Relaxed surfaces of ZnP2 (P41212)

Miller indices refer to the conventional cell with roughly a = 5.1 Å, c = 18.6 Å. A slab's termination, or an adsorbate's site, needn't be the most stable one. Unless it was free, the lattice is the bulk crystal's, which may come from another functional.

A (210) slab (80 P and 40 Zn atoms), relaxed in r2SCAN:
120
Lattice="11.3126 0 0 0 18.4328 0 0 0 25.0932" pbc="T T F"
P 10.094 7.192 6.931
P 9.69 11.206 6.936
P 6.846 3.187 7.183
P 0.646 8.207 7.247
P 5.345 14.656 7.385
Zn 8.873 9.15 7.604
P 1.962 1.91 7.709
Zn 6.2 5.19 7.887
Zn 0.429 10.607 7.933
P 2.095 7.016 8.033
P 2.44 11.801 7.992
P 0.728 0.136 8.078
P 4.088 10.478 8.144
P 2.019 16.632 8.067
Zn 6.823 13.173 8.235
Zn 3.999 1.011 8.298
Zn 8.705 3.833 8.431
P 9.078 12.592 8.506
P 10.04 5.752 8.599
P 5.764 2.353 8.922
P 5.51 15.973 9.038
P 5.648 7.016 9.119
Zn 3.63 8.401 9.139
Zn 10.352 14.438 9.153
P 3.762 17.33 9.191
P 7.515 8.206 9.345
Zn 1.015 5.383 9.359
P 5.545 11.479 9.378
Zn 7.352 17.348 9.503
P 2.117 3.296 9.576
P 1.24 15.124 9.556
Zn 2.375 13.021 9.966
Zn 11.053 0.72 10.13
P 7.175 1.126 10.118
P 9.081 2.19 10.122
P 9.005 6.888 10.217
Zn 4.367 3.664 10.396
P 10.991 10.363 10.391
P 9.135 11.511 10.443
P 9.088 16.064 10.395
Zn 7.162 10.19 10.548
P 5.492 5.722 10.904
P 4.595 12.791 10.853
Zn 5.73 14.807 11.146
P 1.141 2.295 11.23
P 1.165 6.818 11.34
Zn 10.59 8.253 11.368
Zn 3.033 17.484 11.425
P 2.94 8.162 11.456
P 1.1 11.631 11.524
P 1.094 16.108 11.487
P 10.535 17.3 11.471
Zn 7.776 5.493 11.695
P 7.99 14.869 11.915
P 8.963 3.479 11.956
P 2.659 1.152 12.332
Zn 6.415 0.998 12.432
P 4.469 2.355 12.394
P 4.483 6.977 12.421
Zn 9.141 12.873 12.389
Zn 11.222 3.656 12.704
Zn 2.635 10.214 12.661
P 4.581 11.571 12.7
P 4.567 16.194 12.672
P 6.391 10.368 12.761
P 0.087 12.695 13.137
P 1.06 5.652 13.178
Zn 1.274 14.71 13.398
P 7.95 2.414 13.57
P 7.956 6.892 13.607
P 9.828 8.084 13.622
P 6.11 17.378 13.637
Zn 6.017 8.267 13.668
Zn 9.773 17.469 13.726
P 7.885 16.035 13.754
Zn 3.321 5.591 13.947
P 7.909 11.511 13.863
P 4.455 3.574 14.24
P 3.559 14.939 14.19
Zn 1.888 0.973 14.545
P 9.372 1.147 14.702
P 11.228 2.295 14.65
P 11.274 6.847 14.698
Zn 4.683 12.88 14.698
P 0.045 16.104 14.877
Zn 9.309 9.937 14.963
P 1.875 10.342 14.975
P 11.281 11.407 14.971
Zn 6.675 3.804 15.127
P 7.811 5.908 15.537
P 6.933 12.513 15.517
Zn 1.698 8.132 15.59
P 3.505 2.263 15.715
Zn 8.035 14.6 15.734
P 1.536 17.422 15.748
Zn 10.01 5.222 15.94
P 5.288 8.114 15.902
P 3.402 16.232 15.974
Zn 5.42 17.618 15.955
P 3.54 6.757 16.056
P 3.286 11.57 16.171
P 10.322 14.968 16.494
P 11.285 3.376 16.588
Zn 0.345 13.05 16.662
Zn 5.051 10.228 16.796
P 4.962 1.262 16.949
Zn 2.227 3.957 16.859
P 7.031 7.415 17.027
P 8.322 9.352 17.016
P 6.61 2.584 17.102
P 6.955 16.232 17.061
Zn 8.621 1.39 17.16
Zn 2.85 14.406 17.206
P 7.088 11.127 17.384
Zn 0.177 18.367 17.489
P 3.705 5.439 17.708
P 8.404 17.423 17.846
P 2.204 12.403 17.911
P 10.673 1.99 18.157
P 10.268 16.408 18.162

A (105) slab (64 P and 32 Zn atoms), relaxed in r2SCAN with the first 37 atoms held:
96
Lattice="5.0591 0 0 0 31.2992 0 0 0 26.7559" pbc="T T F"
Zn 3.225 13.648 11.418
P 2.485 3.427 11.45
Zn 3.31 5.652 11.542
Zn 0.781 16.728 11.494
Zn 0.696 8.733 11.619
P 5.015 18.953 11.586
Zn 1.749 20.382 12.213
Zn 4.363 23.6 12.189
P 0.09 25.842 12.222
P 2.44 10.215 12.252
P 1.534 12.19 12.295
P 4.145 15.45 12.611
P 3.525 27.273 12.707
P 0.914 30.664 12.929
P 0.044 1.405 12.97
P 2.574 16.887 13.046
P 3.444 18.927 13.087
P 0.995 22.318 13.309
P 1.615 2.841 13.405
P 4.064 6.102 13.721
P 4.969 8.077 13.764
P 2.619 23.748 13.794
Zn 1.834 25.991 13.827
Zn 4.278 29.209 13.803
Zn 3.225 9.559 14.397
P 2.485 30.638 14.43
Zn 3.31 1.563 14.522
Zn 0.781 12.64 14.474
Zn 0.696 4.644 14.598
P 5.015 14.864 14.566
P 2.44 6.126 15.231
Zn 1.749 16.293 15.192
Zn 4.363 19.511 15.168
P 0.09 21.754 15.202
P 1.534 8.101 15.274
P 4.145 11.362 15.591
P 3.525 23.184 15.687
P 0.97 7.569 6.875
P 0.064 9.566 7.103
P 3.981 14.332 7.636
P 5.036 16.238 7.617
P 1.4 10.942 7.797
Zn 4.432 6.437 8.112
P 4.791 23.179 8.322
P 2.443 7.503 8.464
Zn 3.203 9.744 8.618
Zn 0.58 12.978 8.608
Zn 3.407 17.442 8.737
Zn 0.628 21.139 8.872
P 0.19 30.151 9.106
P 2.446 14.306 9.268
P 1.477 16.256 9.311
Zn 1.465 24.145 9.528
P 4.125 19.524 9.627
Zn 4.542 28.032 9.609
P 1.045 3.425 9.82
P 0.085 5.41 10.06
P 2.603 20.999 10.091
P 3.478 23.036 10.095
P 3.801 31.282 10.078
P 1.009 26.357 10.31
P 1.612 6.917 10.443
Zn 4.365 2.118 10.783
P 4.083 10.202 10.757
P 4.971 12.178 10.795
P 2.562 27.834 10.843
Zn 1.91 30.173 10.832
P 0.938 26.53 15.92
P 0.07 28.571 15.92
P 2.579 12.806 15.999
P 3.447 14.835 16.073
P 0.958 18.189 16.321
P 1.598 30.043 16.387
Zn 1.981 21.676 16.519
Zn 3.983 25.41 16.477
P 4.024 2.029 16.703
P 4.98 3.986 16.758
P 2.654 19.541 16.855
Zn 3.155 28.424 17.138
Zn 0.887 0.827 17.267
Zn 3.128 5.347 17.41
Zn 0.674 8.572 17.42
P 5.026 10.818 17.557
P 2.256 26.381 17.69
Zn 1.815 12.133 18.172
Zn 4.456 15.33 18.164
P 0.01 17.651 18.203
P 3.962 7.355 18.26
P 2.515 2.04 18.384
P 1.478 3.957 18.355
P 3.612 19.228 18.778
P 2.61 8.758 18.868
P 1.296 14.243 18.929
P 3.478 10.739 19.073
Zn 2.052 17.545 19.361
P 2.729 15.392 19.862
